Relaxed structures: P63/mmc La(0001) on F-43m BAs(110)

5 cells of La(0001) on 4 of BAs(110), with [1-100] along [1-10]; the film is strained by +4.1% and +2.0% in the plane and −2.7% along its normal. The learned potential PET-MAD placed the film on the substrate, for up to three pairs of terminations. DFT then relaxed up to 6 Å on each side of the interface, with the rest of the substrate held and the rest of the film rigid, and the same atoms of each slab alone.

The strained slab of P63/mmc La(0001) alone (La20), relaxed in r2SCAN+rVV10:
20
Lattice="-6.7606 0 0 -3.3803 -9.5609 0 0 0 21.6" pbc="T T F"
La -6.72 -7.754 6.513
La -3.342 -5.841 6.512
La -6.72 -3.93 6.513
La -3.342 -2.017 6.511
La -6.721 -0.104 6.512
La -4.597 -7.748 9.314
La -7.978 -5.836 9.312
La -4.597 -3.924 9.314
La -1.217 -2.012 9.312
La -4.597 -0.099 9.313
La -6.694 -7.728 12.338
La -3.313 -5.816 12.338
La -6.694 -3.904 12.338
La -3.313 -1.992 12.338
La -6.694 -0.08 12.338
La -8.937 -7.717 15.041
La -5.556 -5.804 15.041
La -2.176 -3.892 15.041
La -5.556 -1.98 15.041
La -2.176 -0.068 15.041
